Relaxed crystal structures

LaMnGeH (P4/nmm), relaxed in r2SCAN:
{"group": "P4/nmm", "origin": 2, "cell": {"a": 4.186, "c": 8.093}, "sites": [["La", "2c", 0.25, 0.25, 0.3411], ["Mn", "2a", 0.75, 0.25, 0], ["Ge", "2c", 0.25, 0.25, 0.8123], ["H", "2b", 0.75, 0.25, 0.5]]}

Mn2GeSiTe6 (R3), relaxed in r2SCAN:
{"group": "R3", "cell": {"a": 6.912, "c": 21.501}, "sites": [["Mn", "3a", 0, 0, 0.3348], ["Mn", "3a", 0, 0, 0.6673], ["Ge", "3a", 0, 0, 0.0549], ["Si", "3a", 0, 0, -0.0544], ["Te", "9b", 0.3633, 0, 0.0846], ["Te", "9b", -0.3539, -0.0025, -0.0821]]}

Na3Mn3Ge2Te8 (R-3m), relaxed in r2SCAN:
{"group": "R-3m", "cell": {"a": 8.283, "c": 23.582}, "sites": [["Na", "9d", 0.5, 0, 0.5], ["Mn", "9e", 0.5, 0, 0], ["Ge", "6c", 0, 0, 0.0506], ["Te", "6c", 0, 0, 0.2693], ["Te", "18h", 0.1746, -0.1746, 0.0786]]}

Mn3Ni3GeAs2 (P3m1), relaxed in r2SCAN:
{"group": "P3m1", "cell": {"a": 3.953, "c": 9.697}, "sites": [["Ge", "1a", 0, 0, 0], ["Ni", "1a", 0, 0, 0.2514], ["Mn", "1a", 0, 0, 0.5014], ["As", "1c", "2/3", "1/3", 0.3334], ["Ni", "1c", "2/3", "1/3", 0.5851], ["Mn", "1c", "2/3", "1/3", 0.837], ["As", "1b", "1/3", "2/3", 0.6682], ["Ni", "1b", "1/3", "2/3", 0.9148], ["Mn", "1b", "1/3", "2/3", 0.162]]}

Mn2AlGeTe6 (R3), relaxed in r2SCAN:
{"group": "R3", "cell": {"a": 6.959, "c": 20.763}, "sites": [["Mn", "3a", 0, 0, 0.3373], ["Mn", "3a", 0, 0, 0.6681], ["Ge", "3a", 0, 0, 0.0518], ["Al", "3a", 0, 0, -0.0656], ["Te", "9b", 0.3641, 0.0045, 0.0867], ["Te", "9b", -0.3736, -0.0024, -0.0811]]}

Mn2GeSiTe6 (P31m), relaxed in r2SCAN:
{"group": "P31m", "cell": {"a": 6.907, "c": 7.266}, "sites": [["Mn", "2b", "1/3", "2/3", 0.003], ["Ge", "1a", 0, 0, 0.1626], ["Si", "1a", 0, 0, -0.1605], ["Te", "3c", 0.3629, 0, 0.2508], ["Te", "3c", -0.3522, 0, -0.2434]]}
